Relaxed structures: Fm-3m NaCl(100) on R-3m KTbS2(10-14)

9 cells of NaCl(100) on 4 of KTbS2(10-14), with [01-1] along [4-40-1]; the film is strained by +3.8% and −3.0% in the plane and +0.2% along its normal. The learned potential PET-MAD placed the film on the substrate, for up to three pairs of terminations. DFT then relaxed up to 6 Å on each side of the interface, with the rest of the substrate held and the rest of the film rigid, and the same atoms of each slab alone.

The interface (63 Cl, 28 K, 63 Na, 56 S and 28 Tb atoms), relaxed in r2SCAN+rVV10:
238
Lattice="8.0765 8.6423 0 -8.0765 8.6423 0 0 0 51.2" pbc="T T F"
K -4.033 5.933 6.675
K 0.005 5.933 6.675
K 4.044 5.933 6.675
S -6.055 8.427 6.669
S -2.017 8.427 6.669
S 2.021 8.427 6.669
S 6.06 8.427 6.669
K 0.005 14.575 6.675
Tb 0 1.52 7.05
S -2.018 3.438 7.019
S 2.021 3.438 7.019
Tb -4.038 10.163 7.05
Tb 0 10.163 7.05
Tb 4.038 10.163 7.05
S -2.018 12.08 7.019
S 2.02 12.08 7.019
S 0 1.644 9.693
S -4.038 10.286 9.693
S 0 10.286 9.693
S 4.039 10.286 9.693
Tb -2.02 3.558 9.766
Tb 2.018 3.558 9.766
K -6.056 7.817 9.767
K -2.018 7.818 9.767
K 2.021 7.817 9.767
K 6.059 7.817 9.767
Tb -2.02 12.2 9.766
Tb 2.018 12.2 9.766
S -4.039 5.407 9.946
S -0.001 5.407 9.946
S 4.038 5.407 9.946
S 0 14.05 9.946
S -2.019 3.533 12.541
S 2.019 3.533 12.541
S -2.019 12.175 12.541
S 2.019 12.175 12.541
K 0 1.095 12.719
Tb -4.038 5.416 12.719
Tb 0 5.416 12.719
Tb 4.038 5.416 12.719
K -4.038 9.737 12.719
K 0 9.737 12.719
K 4.038 9.737 12.719
Tb 0 14.058 12.719
S -6.057 7.299 12.896
S -2.019 7.299 12.896
S 2.019 7.299 12.896
S 6.057 7.299 12.896
S -4.038 5.42 15.485
S 0 5.42 15.485
S 4.038 5.42 15.485
S 0 14.062 15.485
K -2.019 2.982 15.663
K 2.019 2.982 15.663
Tb -6.057 7.303 15.663
Tb -2.019 7.303 15.663
Tb 2.019 7.303 15.663
Tb 6.057 7.303 15.663
K -2.019 11.624 15.663
K 2.019 11.624 15.663
S 0 0.543 15.841
S -4.038 9.186 15.841
S 0 9.186 15.841
S 4.038 9.186 15.841
S -6.057 7.307 18.43
S -2.019 7.307 18.43
S 2.019 7.307 18.43
S 6.057 7.307 18.43
Tb 0 0.547 18.608
K -4.038 4.868 18.608
K 0 4.868 18.608
K 4.038 4.868 18.608
Tb -4.038 9.19 18.608
Tb 0 9.19 18.608
Tb 4.038 9.19 18.608
K 0 13.511 18.608
S -2.019 2.43 18.785
S 2.019 2.43 18.785
S -2.019 11.073 18.785
S 2.019 11.073 18.785
S -0.001 0.543 21.392
S -4.035 9.185 21.392
S 0.006 9.184 21.386
S 4.034 9.184 21.386
K -6.056 6.808 21.544
Tb 2.02 11.026 21.543
Tb -2 2.401 21.562
Tb 2.02 2.421 21.591
S -4.046 4.329 21.617
K 2.02 6.749 21.612
K -1.997 6.78 21.562
K 6.038 6.782 21.562
Tb -2.036 11.043 21.562
S 0.009 12.972 21.617
S -0.007 4.31 21.702
S -4.028 12.953 21.701
Tb -4.05 4.445 24.226
Tb 0.014 13.088 24.224
S -2.076 2.502 24.301
S 2.021 2.491 24.321
S -1.959 11.144 24.3
S 2.019 11.169 24.3
Tb -0.034 4.37 24.414
Tb 4.076 4.371 24.411
K 0.018 8.718 24.642
K 4.023 8.718 24.643
K 0.011 0.023 24.689
S 2.021 6.094 24.733
S -2.018 6.191 24.652
K -4.046 8.666 24.688
S -2.018 14.835 24.653
S 2.021 14.865 24.658
Cl -0.559 4.104 27.44
Cl -3.449 12.746 27.443
Na -6.04 6.89 27.588
Na 2.034 4.502 27.671
Na -0.702 6.979 27.688
Na 4.779 6.974 27.677
Cl -6.04 9.738 27.703
Cl -0.668 9.9 27.708
Cl 4.743 9.897 27.708
Cl 2.039 12.762 27.814
Na -0.639 1.295 27.922
Na -3.284 4.206 27.892
Cl -3.376 7.096 27.887
Na -3.364 9.938 27.921
Na 2.037 10.037 27.864
Na -0.717 12.846 27.896
Cl -0.626 15.734 27.884
Cl 2.039 7.277 27.962
Cl 2.036 4.154 30.471
Cl -0.667 6.994 30.549
Cl 4.742 6.994 30.548
Na -6.039 9.854 30.506
Na -0.644 9.867 30.547
Na 4.718 9.865 30.545
Cl -0.66 1.327 30.604
Cl -3.308 4.13 30.571
Na -0.626 4.169 30.593
Cl -6.04 7.008 30.591
Na -3.365 7.049 30.603
Na 2.038 7.082 30.625
Cl -3.342 9.969 30.604
Cl 2.037 9.971 30.62
Na -3.377 12.812 30.592
Cl -0.694 12.772 30.572
Na 2.037 12.825 30.59
Na -0.638 15.692 30.602
Na -0.655 1.272 33.363
Na -3.347 4.153 33.363
Cl -0.655 4.153 33.363
Na 2.037 4.153 33.363
Na -6.039 7.034 33.363
Cl -3.347 7.034 33.363
Na -0.655 7.034 33.363
Cl 2.037 7.034 33.363
Na 4.729 7.034 33.363
Cl -6.039 9.914 33.363
Na -3.347 9.914 33.363
Cl -0.655 9.914 33.363
Na 2.037 9.914 33.363
Cl 4.729 9.914 33.363
Cl -3.347 12.795 33.363
Na -0.655 12.795 33.363
Cl 2.037 12.795 33.363
Cl -0.655 15.676 33.363
Cl -0.655 1.272 36.144
Cl -3.347 4.153 36.144
Na -0.655 4.153 36.144
Cl 2.037 4.153 36.144
Cl -6.039 7.034 36.144
Na -3.347 7.034 36.144
Cl -0.655 7.034 36.144
Na 2.037 7.034 36.144
Cl 4.729 7.034 36.144
Na -6.039 9.914 36.144
Cl -3.347 9.914 36.144
Na -0.655 9.914 36.144
Cl 2.037 9.914 36.144
Na 4.729 9.914 36.144
Na -3.347 12.795 36.144
Cl -0.655 12.795 36.144
Na 2.037 12.795 36.144
Na -0.655 15.676 36.144
Na -0.655 1.272 38.925
Na -3.347 4.153 38.925
Cl -0.655 4.153 38.925
Na 2.037 4.153 38.925
Na -6.039 7.034 38.925
Cl -3.347 7.034 38.925
Na -0.655 7.034 38.925
Cl 2.037 7.034 38.925
Na 4.729 7.034 38.925
Cl -6.039 9.914 38.925
Na -3.347 9.914 38.925
Cl -0.655 9.914 38.925
Na 2.037 9.914 38.925
Cl 4.729 9.914 38.925
Cl -3.347 12.795 38.925
Na -0.655 12.795 38.925
Cl 2.037 12.795 38.925
Cl -0.655 15.676 38.925
Cl -0.65 1.27 41.692
Cl -3.342 4.151 41.692
Na -0.644 4.161 41.724
Cl 2.042 4.151 41.692
Cl -6.034 7.032 41.692
Na -3.337 7.041 41.724
Cl -0.65 7.032 41.692
Na 2.048 7.041 41.724
Cl 4.735 7.032 41.692
Na -6.029 9.922 41.724
Cl -3.342 9.913 41.692
Na -0.644 9.922 41.724
Cl 2.042 9.913 41.692
Na 4.74 9.922 41.724
Na -3.337 12.803 41.724
Cl -0.65 12.794 41.692
Na 2.048 12.803 41.724
Na -0.644 15.684 41.724
Na -0.651 1.275 44.43
Na -3.343 4.155 44.43
Na 2.041 4.155 44.43
Na -6.035 7.036 44.43
Na -0.651 7.036 44.43
Na 4.733 7.036 44.43
Na -3.343 9.917 44.43
Na 2.041 9.917 44.43
Na -0.651 12.798 44.43
Cl -0.651 4.152 44.537
Cl -3.343 7.033 44.537
Cl 2.041 7.033 44.537
Cl -6.035 9.914 44.537
Cl -0.651 9.914 44.537
Cl 4.733 9.914 44.537
Cl -3.343 12.795 44.537
Cl 2.041 12.795 44.537
Cl -0.651 15.676 44.537

The strained slab of Fm-3m NaCl(100) alone (63 Cl and 63 Na atoms), relaxed in r2SCAN+rVV10:
126
Lattice="8.0765 8.6423 0 -8.0765 8.6423 0 0 0 30.24" pbc="T T F"
Cl -0.65 4.144 6.73
Cl -3.342 7.027 6.73
Cl 2.043 7.025 6.731
Cl -6.033 9.906 6.732
Cl -0.648 9.906 6.73
Cl 4.735 9.909 6.73
Cl -3.34 12.788 6.73
Cl 2.041 12.79 6.729
Cl -0.649 15.669 6.733
Na -0.648 1.265 6.842
Na 2.045 4.148 6.838
Na -3.344 4.152 6.837
Na -6.033 7.029 6.839
Na -0.649 7.026 6.838
Na 4.736 7.033 6.838
Na -3.339 9.911 6.837
Na 2.042 9.911 6.838
Na -0.648 12.789 6.836
Na -0.655 4.141 9.531
Na -3.344 7.025 9.533
Na 2.037 7.026 9.531
Na -6.037 9.904 9.53
Na -0.652 9.908 9.53
Na 4.73 9.907 9.532
Na -3.344 12.788 9.532
Na 2.038 12.8 9.529
Na -0.655 15.665 9.532
Cl -0.654 1.264 9.571
Cl -3.346 4.145 9.57
Cl 2.039 4.144 9.57
Cl -6.037 7.019 9.57
Cl -0.654 7.025 9.57
Cl 4.73 7.026 9.57
Cl -3.345 9.906 9.57
Cl 2.039 9.909 9.568
Cl -0.654 12.786 9.57
Na -0.657 1.264 12.338
Na -3.349 4.145 12.338
Cl -0.657 4.145 12.338
Na 2.035 4.145 12.338
Na -6.041 7.026 12.338
Cl -3.349 7.026 12.338
Na -0.657 7.026 12.338
Cl 2.035 7.026 12.338
Na 4.727 7.026 12.338
Cl -6.041 9.906 12.338
Na -3.349 9.906 12.338
Cl -0.657 9.906 12.338
Na 2.035 9.906 12.338
Cl 4.727 9.906 12.338
Cl -3.349 12.787 12.338
Na -0.657 12.787 12.338
Cl 2.035 12.787 12.338
Cl -0.657 15.668 12.338
Cl -0.657 1.264 15.118
Cl -3.349 4.145 15.118
Na -0.657 4.145 15.118
Cl 2.035 4.145 15.118
Cl -6.041 7.026 15.118
Na -3.349 7.026 15.118
Cl -0.657 7.026 15.118
Na 2.035 7.026 15.118
Cl 4.727 7.026 15.118
Na -6.041 9.906 15.118
Cl -3.349 9.906 15.118
Na -0.657 9.906 15.118
Cl 2.035 9.906 15.118
Na 4.727 9.906 15.118
Na -3.349 12.787 15.118
Cl -0.657 12.787 15.118
Na 2.035 12.787 15.118
Na -0.657 15.668 15.118
Na -0.657 1.264 17.899
Na -3.349 4.145 17.899
Cl -0.657 4.145 17.899
Na 2.035 4.145 17.899
Na -6.041 7.026 17.899
Cl -3.349 7.026 17.899
Na -0.657 7.026 17.899
Cl 2.035 7.026 17.899
Na 4.727 7.026 17.899
Cl -6.041 9.906 17.899
Na -3.349 9.906 17.899
Cl -0.657 9.906 17.899
Na 2.035 9.906 17.899
Cl 4.727 9.906 17.899
Cl -3.349 12.787 17.899
Na -0.657 12.787 17.899
Cl 2.035 12.787 17.899
Cl -0.657 15.668 17.899
Cl -0.652 1.263 20.666
Cl -3.344 4.143 20.666
Cl 2.041 4.143 20.666
Na -0.646 4.153 20.699
Cl -6.036 7.024 20.666
Na -3.339 7.034 20.699
Cl -0.652 7.024 20.666
Na 2.046 7.034 20.699
Cl 4.733 7.024 20.666
Na -6.031 9.914 20.699
Cl -3.344 9.905 20.666
Na -0.646 9.914 20.699
Cl 2.041 9.905 20.666
Na 4.738 9.914 20.699
Na -3.339 12.795 20.699
Cl -0.652 12.786 20.666
Na 2.046 12.795 20.699
Na -0.646 15.676 20.699
Na -0.653 1.267 23.405
Na -3.345 4.147 23.405
Na 2.039 4.147 23.405
Na -6.037 7.028 23.405
Na -0.653 7.028 23.405
Na 4.731 7.028 23.405
Na -3.345 9.909 23.405
Na 2.039 9.909 23.405
Na -0.653 12.79 23.405
Cl -0.653 4.145 23.511
Cl -3.345 7.025 23.511
Cl 2.039 7.025 23.511
Cl -6.037 9.906 23.511
Cl -0.653 9.906 23.511
Cl 4.731 9.906 23.511
Cl -3.345 12.787 23.511
Cl 2.039 12.787 23.511
Cl -0.653 15.668 23.511
